Relaxed structures from a DFT study of gaseous Ir(MeCp)(CO)2; name: dicarbonyl(methylcyclopentadienyl)iridium

They can include metastable forms and fragments. An ion may have rearranged or come apart. Learned potentials proposed many of the starting structures.

The neutral form of Ir(MeCp)(CO)2 (8 C, 7 H, 1 Ir and 2 O atoms, singlet), relaxed in ωB97X-D3(BJ):
18
pbc="F F F"
Ir -0.819 0.438 -0.685
C 0.054 -1.468 0.222
C 0.897 -0.337 0.538
C 2.351 -0.204 0.182
C 0.148 0.55 1.376
C -1.173 0.02 1.487
C -1.218 -1.249 0.802
H 0.353 -2.332 -0.371
H 2.977 -0.705 0.938
H 2.563 -0.666 -0.793
H 2.65 0.853 0.135
H 0.515 1.474 1.821
H -1.994 0.465 2.048
H -2.081 -1.91 0.735
C 0.002 0.915 -2.282
O 0.545 1.198 -3.255
C -2.394 1.234 -1.277
O -3.375 1.724 -1.622

The cation of Ir(MeCp)(CO)2 (8 C, 7 H, 1 Ir and 2 O atoms, charge +1, doublet), relaxed in ωB97X-D3(BJ):
18
pbc="F F F"
Ir 0.231 -1.021 -0.352
C 0.828 0.654 0.947
C -0.13 1.186 0.019
C 0.098 2.282 -0.968
C -1.336 0.427 0.195
C -1.158 -0.48 1.301
C 0.18 -0.34 1.767
H 1.853 1.008 1.067
H 1.152 2.333 -1.275
H -0.165 3.244 -0.498
H -0.534 2.158 -1.859
H -2.26 0.575 -0.364
H -1.908 -1.163 1.702
H 0.636 -0.896 2.586
C -0.781 -2.292 -1.392
O -1.417 -3.027 -1.972
C 1.869 -2.035 -0.449
O 2.84 -2.615 -0.456

The anion of Ir(MeCp)(CO)2 (8 C, 7 H, 1 Ir and 2 O atoms, charge -1, doublet), relaxed in ωB97X-D3(BJ):
18
pbc="F F F"
Ir -0.285 0.196 -1.337
C 1.286 -0.683 0.488
C 0.257 -0.07 1.26
C 0.405 1.162 2.102
C -0.972 -0.709 0.918
C -0.694 -1.75 -0.019
C 0.709 -1.731 -0.288
H 2.339 -0.397 0.494
H 1.391 1.199 2.594
H 0.306 2.071 1.478
H -0.369 1.209 2.886
H -1.952 -0.46 1.327
H -1.417 -2.458 -0.425
H 1.247 -2.416 -0.944
C -0.712 -0.154 -3.065
O -0.992 -0.209 -4.203
C -0.248 2.041 -1.451
O -0.298 3.159 -1.814
